Relaxed structures from a DFT study of these cases:
- a 2-atom Au cluster on 4H-SiC(0001), with one H on each top Si atom
- a single Au adatom on 4H-SiC(0001), with one H on each top Si atom
- a 3-atom Au cluster on 4H-SiC(0001), with one H on each top Si atom

They can include metastable forms and reference structures, such as a clean host or a free molecule. Learned potentials proposed many of the starting structures, and made any amorphous part.

A slab (AuC48H24Si48, net moment 1 μB), relaxed in r2SCAN+rVV10 with the first 36 atoms held:
121
Lattice="10.6518 0 0 -5.3259 9.2248 0 0 0 29.3" pbc="T T F"
H 0 0 2
H 5.326 0 2
H 2.663 1.537 2
H 7.989 1.537 2
H 0 3.075 2
H 5.326 3.075 2
H -2.663 4.612 2
H 2.663 4.612 2
H 0 6.15 2
H 5.326 6.15 2
H -2.663 7.687 2
H 2.663 7.687 2
C 0 0 3.098
C 5.326 0 3.098
C 2.663 1.537 3.098
C 7.989 1.537 3.098
C 0 3.075 3.098
C 5.326 3.075 3.098
C -2.663 4.612 3.098
C 2.663 4.612 3.098
C 0 6.15 3.098
C 5.326 6.15 3.098
C -2.663 7.687 3.098
C 2.663 7.687 3.098
Si 3.551 0 3.729
Si 8.876 0 3.729
Si 0.888 1.537 3.729
Si 6.214 1.537 3.729
Si -1.775 3.075 3.729
Si 3.551 3.075 3.729
Si 0.888 4.612 3.729
Si 6.214 4.612 3.729
Si -1.775 6.15 3.729
Si 3.551 6.15 3.729
Si -4.438 7.687 3.729
Si 0.888 7.687 3.729
C 3.551 0 5.617
C 8.876 0 5.617
C 0.888 1.537 5.617
C 6.214 1.537 5.617
C -1.775 3.075 5.617
C 3.551 3.075 5.616
C 0.888 4.612 5.617
C 6.214 4.612 5.617
C -1.775 6.149 5.616
C 3.551 6.15 5.617
C -4.438 7.687 5.617
C 0.888 7.687 5.617
Si 0 0 6.244
Si 5.326 0 6.246
Si 2.664 1.538 6.244
Si 7.989 1.537 6.246
Si 0 3.074 6.246
Si 5.326 3.075 6.245
Si -2.663 4.613 6.246
Si 2.663 4.612 6.246
Si 0 6.149 6.245
Si 5.326 6.149 6.245
Si -2.663 7.687 6.244
Si 2.663 7.687 6.245
C 0 0 8.128
C 5.326 0 8.129
C 2.664 1.539 8.127
C 7.99 1.537 8.131
C 0 3.074 8.131
C 5.326 3.075 8.128
C -2.663 4.613 8.129
C 2.663 4.612 8.129
C 0 6.149 8.128
C 5.327 6.149 8.129
C -2.662 7.686 8.128
C 2.662 7.687 8.128
Si 1.777 0.001 8.755
Si 7.101 0 8.766
Si -0.887 1.536 8.766
Si 4.439 1.538 8.763
Si 1.776 3.075 8.766
Si 7.101 3.075 8.764
Si -0.888 4.612 8.764
Si 4.438 4.612 8.764
Si -3.551 6.15 8.765
Si 1.775 6.149 8.763
Si -0.887 7.687 8.764
Si 4.437 7.687 8.76
C 1.784 0.002 10.647
C 7.102 -0.001 10.659
C -0.888 1.536 10.666
C 4.441 1.538 10.653
C 1.775 3.074 10.659
C 7.102 3.076 10.653
C -0.888 4.612 10.655
C 4.438 4.612 10.655
C 1.774 6.148 10.653
C -3.551 6.152 10.66
C -0.887 7.686 10.655
C 4.434 7.683 10.653
Si 5.326 0 11.273
Si 2.667 1.538 11.273
Si 7.985 1.539 11.279
Si 0 3.077 11.28
Si 5.327 3.075 11.271
Si -2.663 4.612 11.273
Si 2.663 4.613 11.273
Si 0 6.149 11.272
Si 5.324 6.149 11.275
Si -2.661 7.689 11.271
Si 2.66 7.685 11.276
Si -5.321 9.218 11.266
H 5.323 0 12.763
H 2.672 1.527 12.764
H 7.968 1.553 12.767
H -0.003 3.091 12.769
H 5.328 3.075 12.761
H -2.662 4.61 12.763
H 2.665 4.615 12.763
H 0 6.149 12.762
H 5.318 6.15 12.767
H -2.666 7.702 12.765
H 2.657 7.673 12.765
Au -5.29 9.198 13.628
H 9.782 0.663 14.783

A slab (AuC48H24Si48, net moment 1 μB), relaxed in PBEsol with the first 36 atoms held:
121
Lattice="10.6518 0 0 -5.3259 9.2248 0 0 0 29.3" pbc="T T F"
H 0 0 2
H 5.326 0 2
H 2.663 1.537 2
H 7.989 1.537 2
H 0 3.075 2
H 5.326 3.075 2
H -2.663 4.612 2
H 2.663 4.612 2
H 0 6.15 2
H 5.326 6.15 2
H -2.663 7.687 2
H 2.663 7.687 2
C 0 0 3.098
C 5.326 0 3.098
C 2.663 1.537 3.098
C 7.989 1.537 3.098
C 0 3.075 3.098
C 5.326 3.075 3.098
C -2.663 4.612 3.098
C 2.663 4.612 3.098
C 0 6.15 3.098
C 5.326 6.15 3.098
C -2.663 7.687 3.098
C 2.663 7.687 3.098
Si 3.551 0 3.729
Si 8.876 0 3.729
Si 0.888 1.537 3.729
Si 6.214 1.537 3.729
Si -1.775 3.075 3.729
Si 3.551 3.075 3.729
Si 0.888 4.612 3.729
Si 6.214 4.612 3.729
Si -1.775 6.15 3.729
Si 3.551 6.15 3.729
Si -4.438 7.687 3.729
Si 0.888 7.687 3.729
C 3.551 0 5.617
C 8.876 0 5.617
C 0.888 1.538 5.617
C 6.214 1.537 5.618
C -1.775 3.075 5.618
C 3.552 3.076 5.617
C 0.888 4.612 5.618
C 6.214 4.612 5.617
C -1.775 6.149 5.617
C 3.551 6.15 5.618
C -4.438 7.687 5.617
C 0.887 7.687 5.617
Si 0 0 6.243
Si 5.326 0 6.248
Si 2.664 1.539 6.244
Si 7.989 1.537 6.248
Si 0 3.075 6.248
Si 5.327 3.075 6.248
Si -2.663 4.612 6.248
Si 2.664 4.612 6.248
Si 0 6.149 6.248
Si 5.327 6.149 6.246
Si -2.662 7.686 6.245
Si 2.662 7.687 6.246
C 0 0 8.128
C 5.326 -0.001 8.133
C 2.664 1.541 8.128
C 7.989 1.536 8.134
C 0.001 3.074 8.134
C 5.327 3.075 8.132
C -2.663 4.612 8.133
C 2.664 4.612 8.133
C 0 6.149 8.132
C 5.327 6.149 8.131
C -2.662 7.685 8.129
C 2.661 7.688 8.13
Si 1.777 0.001 8.752
Si 7.101 0 8.77
Si -0.887 1.536 8.767
Si 4.439 1.538 8.767
Si 1.776 3.075 8.77
Si 7.102 3.075 8.769
Si -0.887 4.612 8.769
Si 4.439 4.612 8.769
Si -3.55 6.15 8.769
Si 1.775 6.15 8.768
Si -0.888 7.686 8.769
Si 4.437 7.687 8.758
C 1.785 0.003 10.643
C 7.101 -0.001 10.664
C -0.886 1.534 10.668
C 4.44 1.538 10.659
C 1.776 3.074 10.664
C 7.103 3.074 10.66
C -0.887 4.61 10.661
C 4.44 4.613 10.662
C 1.775 6.149 10.659
C -3.551 6.151 10.665
C -0.889 7.686 10.663
C 4.434 7.683 10.651
Si 5.325 0 11.278
Si 2.665 1.537 11.278
Si 7.988 1.537 11.286
Si 0.002 3.075 11.287
Si 5.328 3.075 11.277
Si -2.662 4.611 11.279
Si 2.664 4.613 11.279
Si 0 6.148 11.278
Si 5.325 6.153 11.281
Si -2.665 7.691 11.277
Si 2.662 7.685 11.281
Si -5.318 9.216 11.258
H 5.319 0.001 12.781
H 2.659 1.515 12.783
H 7.984 1.545 12.789
H -0.003 3.078 12.79
H 5.328 3.074 12.781
H -2.661 4.609 12.782
H 2.665 4.616 12.782
H 0.001 6.148 12.781
H 5.316 6.17 12.787
H -2.69 7.718 12.786
H 2.672 7.677 12.784
Au -5.23 9.162 13.619
H 9.889 0.674 14.782

A slab (AuC48H24Si48, net moment 1 μB), relaxed in rev-vdW-DF2 with the first 36 atoms held:
121
Lattice="10.6518 0 0 -5.3259 9.2248 0 0 0 29.3" pbc="T T F"
H 0 0 2
H 5.326 0 2
H 2.663 1.537 2
H 7.989 1.537 2
H 0 3.075 2
H 5.326 3.075 2
H -2.663 4.612 2
H 2.663 4.612 2
H 0 6.15 2
H 5.326 6.15 2
H -2.663 7.687 2
H 2.663 7.687 2
C 0 0 3.098
C 5.326 0 3.098
C 2.663 1.537 3.098
C 7.989 1.537 3.098
C 0 3.075 3.098
C 5.326 3.075 3.098
C -2.663 4.612 3.098
C 2.663 4.612 3.098
C 0 6.15 3.098
C 5.326 6.15 3.098
C -2.663 7.687 3.098
C 2.663 7.687 3.098
Si 3.551 0 3.729
Si 8.876 0 3.729
Si 0.888 1.537 3.729
Si 6.214 1.537 3.729
Si -1.775 3.075 3.729
Si 3.551 3.075 3.729
Si 0.888 4.612 3.729
Si 6.214 4.612 3.729
Si -1.775 6.15 3.729
Si 3.551 6.15 3.729
Si -4.438 7.687 3.729
Si 0.888 7.687 3.729
C 3.551 0 5.624
C 8.877 0 5.624
C 0.888 1.537 5.624
C 6.214 1.537 5.625
C -1.775 3.075 5.625
C 3.551 3.075 5.623
C 0.888 4.612 5.625
C 6.214 4.612 5.624
C -1.775 6.15 5.624
C 3.551 6.15 5.624
C -4.438 7.687 5.624
C 0.888 7.687 5.624
Si 0 0 6.258
Si 5.327 0 6.26
Si 2.663 1.538 6.258
Si 7.99 1.537 6.261
Si 0 3.074 6.261
Si 5.326 3.075 6.259
Si -2.663 4.613 6.26
Si 2.663 4.612 6.26
Si 0 6.149 6.259
Si 5.326 6.15 6.259
Si -2.663 7.687 6.259
Si 2.663 7.687 6.259
C 0 0 8.15
C 5.327 0 8.15
C 2.664 1.539 8.148
C 5.326 3.075 8.148
C -2.663 4.613 8.15
C 2.663 4.612 8.15
C 0 6.149 8.148
C -2.662 7.686 8.149
C 2.662 7.688 8.149
C 7.989 1.537 8.152
C 0 3.074 8.152
C 5.327 6.149 8.15
Si 1.777 0.001 8.782
Si 7.101 0 8.792
Si -0.887 1.536 8.793
Si 4.44 1.538 8.789
Si 1.775 3.075 8.792
Si 7.101 3.076 8.79
Si -0.888 4.613 8.79
Si 4.438 4.612 8.79
Si -3.551 6.15 8.792
Si 1.775 6.149 8.789
Si -0.887 7.687 8.79
Si 4.437 7.687 8.786
C 1.784 0.002 10.682
C 7.102 -0.001 10.692
C -0.888 1.537 10.701
C 4.441 1.538 10.686
C 1.775 3.074 10.693
C 7.102 3.076 10.686
C -0.888 4.612 10.687
C 4.438 4.611 10.688
C 1.775 6.148 10.686
C -3.551 6.152 10.693
C -0.886 7.686 10.689
C 4.434 7.683 10.689
Si 5.326 0 11.314
Si 2.668 1.539 11.314
Si 7.984 1.539 11.321
Si 0.001 3.078 11.322
Si 5.327 3.075 11.311
Si -2.662 4.612 11.314
Si 2.663 4.613 11.314
Si 0 6.148 11.312
Si 5.325 6.148 11.316
Si -2.661 7.688 11.313
Si 2.659 7.684 11.317
Si -5.32 9.218 11.308
H 5.322 0.001 12.813
H 2.676 1.531 12.814
H 7.964 1.554 12.818
H -0.001 3.098 12.82
H 5.327 3.075 12.812
H -2.662 4.61 12.814
H 2.665 4.616 12.813
H 0 6.149 12.812
H 5.318 6.145 12.817
H -2.664 7.7 12.816
H 2.653 7.671 12.816
Au -5.29 9.204 13.7
H 9.812 0.691 14.883

A slab (Au2C48H24Si48), relaxed in r2SCAN+rVV10 with the first 36 atoms held:
122
Lattice="10.6518 0 0 -5.3259 9.2248 0 0 0 29.3" pbc="T T F"
H 0 0 2
H 5.326 0 2
H 2.663 1.537 2
H 7.989 1.537 2
H 0 3.075 2
H 5.326 3.075 2
H -2.663 4.612 2
H 2.663 4.612 2
H 0 6.15 2
H 5.326 6.15 2
H -2.663 7.687 2
H 2.663 7.687 2
C 0 0 3.098
C 5.326 0 3.098
C 2.663 1.537 3.098
C 7.989 1.537 3.098
C 0 3.075 3.098
C 5.326 3.075 3.098
C -2.663 4.612 3.098
C 2.663 4.612 3.098
C 0 6.15 3.098
C 5.326 6.15 3.098
C -2.663 7.687 3.098
C 2.663 7.687 3.098
Si 3.551 0 3.729
Si 8.876 0 3.729
Si 0.888 1.537 3.729
Si 6.214 1.537 3.729
Si -1.775 3.075 3.729
Si 3.551 3.075 3.729
Si 0.888 4.612 3.729
Si 6.214 4.612 3.729
Si -1.775 6.15 3.729
Si 3.551 6.15 3.729
Si -4.438 7.687 3.729
Si 0.888 7.687 3.729
C 8.877 -0.001 5.617
C 0.887 1.537 5.617
C 6.214 1.537 5.617
C -1.775 3.075 5.617
C 3.55 3.074 5.616
C 0.888 4.612 5.616
C 6.213 4.612 5.616
C -1.775 6.149 5.616
C 3.551 6.149 5.617
C -4.439 7.687 5.617
C 0.888 7.687 5.616
C -1.775 9.224 5.617
Si 2.663 1.535 6.244
Si 7.989 1.536 6.245
Si 0 3.073 6.243
Si 5.325 3.073 6.244
Si 2.663 4.611 6.244
Si 7.987 4.612 6.244
Si 0 6.149 6.243
Si 5.326 6.149 6.246
Si -2.664 7.686 6.246
Si 2.663 7.686 6.245
Si 0 9.223 6.245
Si 5.325 9.223 6.246
C 2.662 1.534 8.128
C 7.988 1.535 8.13
C 0 3.073 8.128
C 5.325 3.073 8.126
C 2.662 4.61 8.127
C 7.986 4.612 8.127
C -0.001 6.149 8.126
C 5.326 6.148 8.129
C -2.664 7.685 8.129
C 2.662 7.685 8.128
C 0 9.222 8.127
C 5.325 9.223 8.131
Si 4.438 1.534 8.762
Si 9.762 1.534 8.763
Si 1.777 3.071 8.756
Si 7.099 3.073 8.762
Si -0.891 4.613 8.754
Si 4.438 4.61 8.762
Si 1.774 6.147 8.762
Si 7.099 6.149 8.767
Si -0.889 7.685 8.763
Si 4.437 7.684 8.766
Si -3.552 9.221 8.766
Si 1.774 9.22 8.764
C -0.892 4.615 10.648
C 4.439 1.535 10.652
C 9.762 1.538 10.665
C 1.778 3.07 10.655
C 7.098 3.075 10.651
C 4.438 4.609 10.651
C 1.774 6.147 10.653
C 7.099 6.149 10.662
C -0.887 7.684 10.653
C 4.436 7.682 10.656
C -3.548 9.221 10.656
C 1.776 9.22 10.655
Si -0.002 3.081 11.21
Si 2.666 1.529 11.276
Si 7.979 1.537 11.277
Si 5.324 3.073 11.27
Si 2.666 4.614 11.27
Si 7.984 4.61 11.273
Si 5.322 6.148 11.28
Si 0.002 6.152 11.27
Si -2.66 7.687 11.28
Si 2.664 7.684 11.277
Si 0.001 9.223 11.271
Si 5.331 9.21 11.305
H 2.678 1.541 12.766
H 7.955 1.55 12.766
H 5.327 3.073 12.76
H 0.157 3.25 12.75
H -2.645 4.599 12.765
H 2.667 4.611 12.76
H -0.007 6.134 12.761
H 5.31 6.134 12.768
H -2.644 7.69 12.769
H 2.657 7.671 12.767
H -0.002 9.223 12.761
Au -0.056 0.205 13.558
Au -0.657 2.789 14.265
H -1.224 2.57 15.71

A slab (Au2C48H24Si48), relaxed in r2SCAN+rVV10 with the first 36 atoms held:
122
Lattice="10.6518 0 0 -5.3259 9.2248 0 0 0 29.3" pbc="T T F"
H 0 0 2
H 5.326 0 2
H 2.663 1.537 2
H 7.989 1.537 2
H 0 3.075 2
H 5.326 3.075 2
H -2.663 4.612 2
H 2.663 4.612 2
H 0 6.15 2
H 5.326 6.15 2
H -2.663 7.687 2
H 2.663 7.687 2
C 0 0 3.098
C 5.326 0 3.098
C 2.663 1.537 3.098
C 7.989 1.537 3.098
C 0 3.075 3.098
C 5.326 3.075 3.098
C -2.663 4.612 3.098
C 2.663 4.612 3.098
C 0 6.15 3.098
C 5.326 6.15 3.098
C -2.663 7.687 3.098
C 2.663 7.687 3.098
Si 3.551 0 3.729
Si 8.876 0 3.729
Si 0.888 1.537 3.729
Si 6.214 1.537 3.729
Si -1.775 3.075 3.729
Si 3.551 3.075 3.729
Si 0.888 4.612 3.729
Si 6.214 4.612 3.729
Si -1.775 6.15 3.729
Si 3.551 6.15 3.729
Si -4.438 7.687 3.729
Si 0.888 7.687 3.729
C 3.551 -0.001 5.617
C 8.877 -0.001 5.617
C 0.888 1.536 5.617
C 6.214 1.537 5.617
C -1.776 3.074 5.617
C 3.551 3.074 5.616
C 0.888 4.612 5.616
C 6.213 4.612 5.616
C -1.775 6.149 5.616
C 3.551 6.149 5.617
C -4.438 7.687 5.617
C 0.888 7.687 5.616
Si 2.663 1.536 6.245
Si 7.988 1.535 6.245
Si 0 3.073 6.243
Si 5.326 3.074 6.245
Si 2.663 4.611 6.245
Si 7.987 4.612 6.244
Si 0 6.149 6.243
Si 5.326 6.148 6.246
Si -2.664 7.685 6.246
Si 2.662 7.686 6.246
Si 0 9.223 6.245
Si 5.325 9.223 6.246
C 2.662 1.535 8.128
C 7.988 1.535 8.129
C 0 3.073 8.128
C 5.325 3.073 8.127
C 2.662 4.609 8.129
C 7.986 4.611 8.126
C 0 6.149 8.125
C 5.325 6.148 8.129
C -2.664 7.684 8.128
C 2.662 7.685 8.129
C 0 9.223 8.128
C 5.325 9.222 8.13
Si 4.438 1.534 8.763
Si 9.762 1.532 8.761
Si 1.777 3.071 8.759
Si 7.099 3.072 8.762
Si -0.891 4.614 8.751
Si 4.438 4.609 8.764
Si 1.774 6.147 8.763
Si 7.099 6.148 8.767
Si -0.889 7.685 8.763
Si 4.437 7.684 8.766
Si -3.552 9.221 8.765
Si 1.775 9.221 8.767
C -0.892 4.616 10.643
C 4.439 1.535 10.651
C 9.763 1.535 10.661
C 1.776 3.07 10.662
C 7.099 3.074 10.652
C 4.436 4.608 10.654
C 1.774 6.147 10.654
C 7.1 6.149 10.661
C -0.886 7.685 10.652
C 4.436 7.682 10.655
C -3.548 9.22 10.654
C 1.778 9.223 10.661
Si -0.004 3.08 11.203
Si 2.667 1.527 11.278
Si 7.985 1.54 11.28
Si 5.325 3.073 11.271
Si 2.665 4.615 11.275
Si 7.985 4.61 11.271
Si 5.322 6.147 11.28
Si 0.001 6.151 11.268
Si -2.66 7.687 11.278
Si 2.665 7.684 11.28
Si 0 9.223 11.272
Si 5.332 9.209 11.307
H -0.007 3.236 12.742
H 2.686 1.538 12.768
H 7.98 1.559 12.77
H 5.326 3.071 12.761
H -2.643 4.6 12.762
H 2.658 4.609 12.766
H -0.008 6.133 12.759
H 5.312 6.134 12.769
H -2.644 7.69 12.768
H 2.658 7.669 12.769
H -0.006 9.223 12.762
Au 0.012 0.218 13.559
Au -0.052 2.766 14.48
H -0.09 2.552 16.029

A slab (Au2C48H24Si48), relaxed in PBEsol with the first 36 atoms held:
122
Lattice="10.6518 0 0 -5.3259 9.2248 0 0 0 29.3" pbc="T T F"
H 0 0 2
H 5.326 0 2
H 2.663 1.537 2
H 7.989 1.537 2
H 0 3.075 2
H 5.326 3.075 2
H -2.663 4.612 2
H 2.663 4.612 2
H 0 6.15 2
H 5.326 6.15 2
H -2.663 7.687 2
H 2.663 7.687 2
C 0 0 3.098
C 5.326 0 3.098
C 2.663 1.537 3.098
C 7.989 1.537 3.098
C 0 3.075 3.098
C 5.326 3.075 3.098
C -2.663 4.612 3.098
C 2.663 4.612 3.098
C 0 6.15 3.098
C 5.326 6.15 3.098
C -2.663 7.687 3.098
C 2.663 7.687 3.098
Si 3.551 0 3.729
Si 8.876 0 3.729
Si 0.888 1.537 3.729
Si 6.214 1.537 3.729
Si -1.775 3.075 3.729
Si 3.551 3.075 3.729
Si 0.888 4.612 3.729
Si 6.214 4.612 3.729
Si -1.775 6.15 3.729
Si 3.551 6.15 3.729
Si -4.438 7.687 3.729
Si 0.888 7.687 3.729
C 3.551 -0.001 5.618
C 8.877 0 5.617
C 0.888 1.537 5.617
C 6.214 1.537 5.617
C -1.775 3.075 5.618
C 3.551 3.075 5.617
C 0.888 4.612 5.617
C 6.214 4.612 5.617
C -1.775 6.15 5.617
C 3.551 6.15 5.618
C -4.438 7.687 5.618
C 0.888 7.687 5.617
Si 0 0 6.247
Si 5.327 0 6.248
Si 2.663 1.537 6.246
Si 7.989 1.537 6.247
Si 0.001 3.075 6.245
Si 5.326 3.075 6.247
Si -2.664 4.613 6.247
Si 2.664 4.612 6.247
Si 5.327 6.15 6.248
Si 0.001 6.15 6.246
Si -2.663 7.687 6.248
Si 2.663 7.687 6.248
C 0 0 8.133
C 5.327 0 8.132
C 2.664 1.536 8.131
C 7.989 1.537 8.133
C 0.001 3.075 8.131
C 5.326 3.075 8.131
C -2.664 4.613 8.132
C 2.664 4.612 8.132
C 5.327 6.15 8.133
C 0.001 6.151 8.13
C -2.663 7.686 8.132
C 2.663 7.687 8.132
Si -0.888 1.537 8.764
Si 4.439 1.537 8.768
Si 1.779 3.073 8.762
Si 7.101 3.075 8.767
Si -0.889 4.616 8.759
Si 4.439 4.612 8.769
Si -3.551 6.15 8.773
Si 1.776 6.15 8.768
Si -0.888 7.688 8.768
Si 4.439 7.687 8.769
Si -3.551 9.223 8.768
Si 1.776 9.223 8.77
C -0.888 1.537 10.665
C 4.439 1.537 10.658
C 1.779 3.071 10.661
C 7.1 3.076 10.658
C -0.891 4.617 10.654
C 4.438 4.611 10.66
C 1.776 6.149 10.659
C -3.551 6.15 10.669
C -0.887 7.686 10.659
C 4.438 7.685 10.659
C -3.548 9.221 10.658
C 1.777 9.222 10.663
Si -0.003 3.079 11.217
Si 5.327 -0.001 11.279
Si 2.666 1.528 11.284
Si 7.984 1.538 11.284
Si 5.325 3.074 11.278
Si 2.665 4.614 11.279
Si 7.985 4.61 11.281
Si 0.002 6.153 11.277
Si 5.322 6.15 11.287
Si -2.661 7.689 11.287
Si 2.667 7.686 11.285
Si 5.332 9.212 11.303
H 5.324 -0.001 12.781
H 2.671 1.534 12.787
H 7.981 1.559 12.79
H 5.327 3.074 12.781
H 0.17 3.257 12.776
H -2.636 4.593 12.787
H 2.654 4.605 12.782
H -0.006 6.138 12.78
H 5.31 6.146 12.79
H -2.651 7.698 12.789
H 2.667 7.675 12.788
Au -0.057 0.228 13.557
Au -0.687 2.778 14.248
H -1.267 2.568 15.699

A slab (Au2C48H24Si48), relaxed in rev-vdW-DF2 with the first 36 atoms held:
122
Lattice="10.6518 0 0 -5.3259 9.2248 0 0 0 29.3" pbc="T T F"
H 0 0 2
H 5.326 0 2
H 2.663 1.537 2
H 7.989 1.537 2
H 0 3.075 2
H 5.326 3.075 2
H -2.663 4.612 2
H 2.663 4.612 2
H 0 6.15 2
H 5.326 6.15 2
H -2.663 7.687 2
H 2.663 7.687 2
C 0 0 3.098
C 5.326 0 3.098
C 2.663 1.537 3.098
C 7.989 1.537 3.098
C 0 3.075 3.098
C 5.326 3.075 3.098
C -2.663 4.612 3.098
C 2.663 4.612 3.098
C 0 6.15 3.098
C 5.326 6.15 3.098
C -2.663 7.687 3.098
C 2.663 7.687 3.098
Si 3.551 0 3.729
Si 8.876 0 3.729
Si 0.888 1.537 3.729
Si 6.214 1.537 3.729
Si -1.775 3.075 3.729
Si 3.551 3.075 3.729
Si 0.888 4.612 3.729
Si 6.214 4.612 3.729
Si -1.775 6.15 3.729
Si 3.551 6.15 3.729
Si -4.438 7.687 3.729
Si 0.888 7.687 3.729
C 3.551 0 5.625
C 8.877 0 5.624
C 0.888 1.537 5.625
C 6.214 1.537 5.624
C -1.775 3.075 5.625
C 3.551 3.075 5.624
C 0.888 4.612 5.624
C 6.214 4.612 5.624
C 3.551 6.15 5.624
C -1.775 6.15 5.624
C -4.438 7.687 5.625
C 0.888 7.687 5.624
Si 0 0 6.26
Si 5.327 0 6.26
Si 2.663 1.537 6.259
Si 7.989 1.537 6.26
Si 0 3.075 6.258
Si 5.326 3.075 6.259
Si -2.664 4.613 6.259
Si 2.663 4.612 6.259
Si 5.327 6.15 6.26
Si 0 6.15 6.258
Si -2.663 7.687 6.26
Si 2.663 7.687 6.26
C 5.327 0 8.149
C 5.326 3.075 8.147
C -2.664 4.613 8.149
C 2.663 4.612 8.15
C 5.326 6.15 8.15
C 0 6.15 8.148
C 2.663 7.687 8.149
C 0 0 8.152
C 2.663 1.536 8.15
C 7.989 1.537 8.15
C 0.001 3.075 8.151
C -2.663 7.687 8.15
Si 4.44 1.537 8.789
Si 9.763 1.536 8.788
Si 1.779 3.074 8.786
Si 7.101 3.075 8.789
Si -0.89 4.615 8.783
Si 4.44 4.612 8.789
Si 1.776 6.15 8.79
Si -3.552 6.151 8.793
Si -0.888 7.688 8.79
Si 4.438 7.686 8.793
Si -3.551 9.224 8.793
Si 1.776 9.223 8.792
C 4.44 1.537 10.686
C 9.763 1.537 10.697
C 1.779 3.073 10.694
C 7.1 3.076 10.685
C -0.891 4.617 10.686
C 4.438 4.61 10.685
C 1.775 6.148 10.687
C -3.552 6.152 10.694
C -0.886 7.686 10.686
C 4.437 7.683 10.691
C -3.548 9.222 10.692
C 1.777 9.223 10.69
Si 5.327 -0.001 11.314
Si 2.669 1.53 11.321
Si 7.981 1.538 11.32
Si -0.003 3.079 11.256
Si 5.326 3.075 11.312
Si 2.668 4.617 11.314
Si 7.983 4.612 11.315
Si 5.323 6.147 11.321
Si 0.003 6.154 11.313
Si -2.659 7.687 11.322
Si 2.663 7.685 11.32
Si 5.331 9.212 11.341
H 5.324 -0.001 12.813
H 2.686 1.54 12.819
H 7.959 1.554 12.818
H 5.327 3.075 12.812
H 0.095 3.201 12.81
H -2.654 4.607 12.815
H 2.671 4.617 12.813
H -0.002 6.145 12.813
H 5.314 6.132 12.819
H -2.641 7.686 12.82
H 2.654 7.671 12.818
Au -0.049 0.192 13.617
Au -0.604 2.781 14.441
H -1.081 2.634 15.94

A slab (Au3C48H24Si48, net moment 1 μB), relaxed in r2SCAN+rVV10 with the first 36 atoms held:
123
Lattice="10.6518 0 0 -5.3259 9.2248 0 0 0 29.3" pbc="T T F"
H 0 0 2
H 5.326 0 2
H 2.663 1.537 2
H 7.989 1.537 2
H 0 3.075 2
H 5.326 3.075 2
H -2.663 4.612 2
H 2.663 4.612 2
H 0 6.15 2
H 5.326 6.15 2
H -2.663 7.687 2
H 2.663 7.687 2
C 0 0 3.098
C 5.326 0 3.098
C 2.663 1.537 3.098
C 7.989 1.537 3.098
C 0 3.075 3.098
C 5.326 3.075 3.098
C -2.663 4.612 3.098
C 2.663 4.612 3.098
C 0 6.15 3.098
C 5.326 6.15 3.098
C -2.663 7.687 3.098
C 2.663 7.687 3.098
Si 3.551 0 3.729
Si 8.876 0 3.729
Si 0.888 1.537 3.729
Si 6.214 1.537 3.729
Si -1.775 3.075 3.729
Si 3.551 3.075 3.729
Si 0.888 4.612 3.729
Si 6.214 4.612 3.729
Si -1.775 6.15 3.729
Si 3.551 6.15 3.729
Si -4.438 7.687 3.729
Si 0.888 7.687 3.729
C 3.551 -0.001 5.616
C 8.877 0 5.617
C 0.887 1.536 5.617
C 6.214 1.538 5.617
C -1.776 3.075 5.617
C 3.552 3.075 5.614
C 0.889 4.612 5.616
C 6.213 4.614 5.619
C -1.775 6.149 5.615
C 3.551 6.15 5.618
C -4.438 7.687 5.618
C 0.889 7.687 5.617
Si 5.326 0 6.245
Si 2.664 1.538 6.242
Si 7.989 1.537 6.246
Si 0 3.075 6.245
Si 5.326 3.076 6.246
Si -2.663 4.613 6.247
Si 2.665 4.611 6.244
Si -0.001 6.149 6.242
Si -2.662 7.685 6.244
Si 2.665 7.688 6.246
Si 5.325 9.224 6.246
Si 5.325 6.152 6.251
C 0 -0.001 8.132
C 5.326 0 8.128
C 2.665 1.539 8.122
C 7.99 1.537 8.131
C 0.001 3.075 8.128
C 5.327 3.077 8.13
C 2.666 4.609 8.125
C 7.987 4.613 8.13
C -0.002 6.149 8.122
C 5.323 6.154 8.141
C -2.661 7.684 8.125
C 2.664 7.687 8.132
Si -0.886 1.538 8.763
Si 4.439 1.538 8.761
Si 1.776 3.073 8.762
Si 7.102 3.075 8.766
Si -0.888 4.612 8.761
Si 4.438 4.613 8.77
Si 1.774 6.145 8.751
Si -3.551 6.151 8.77
Si -0.886 7.686 8.762
Si 4.435 7.694 8.778
Si -3.546 9.224 8.752
Si 1.775 9.224 8.762
C 1.769 6.133 10.632
C -3.533 9.222 10.632
C 7.1 -0.001 10.656
C -0.886 1.538 10.656
C 4.441 1.539 10.651
C 1.775 3.068 10.655
C 7.102 3.074 10.656
C -0.89 4.61 10.651
C 4.438 4.613 10.663
C -3.551 6.151 10.663
C -0.881 7.685 10.655
C 4.434 7.696 10.697
Si 0.028 0.013 11.292
Si 5.326 0.001 11.272
Si 2.667 1.532 11.265
Si 7.991 1.536 11.276
Si -0.001 3.075 11.273
Si 5.327 3.074 11.273
Si -2.662 4.611 11.273
Si 2.659 4.608 11.269
Si 0.003 6.143 11.264
Si 5.327 6.148 11.294
Si -2.657 7.689 11.269
Si 2.639 7.67 11.287
H 5.319 0.01 12.764
H 2.668 1.518 12.759
H 7.983 1.548 12.767
H -0.005 3.086 12.765
H 5.327 3.068 12.764
H -2.657 4.608 12.764
H 2.641 4.614 12.761
H 0.016 6.137 12.759
H 5.339 6.125 12.784
H -2.652 7.706 12.762
Au 0.197 0.089 13.609
Au 2.473 7.555 13.605
H 0.111 0.07 15.572
H 2.524 7.618 15.567
Au 3.984 8.451 15.576
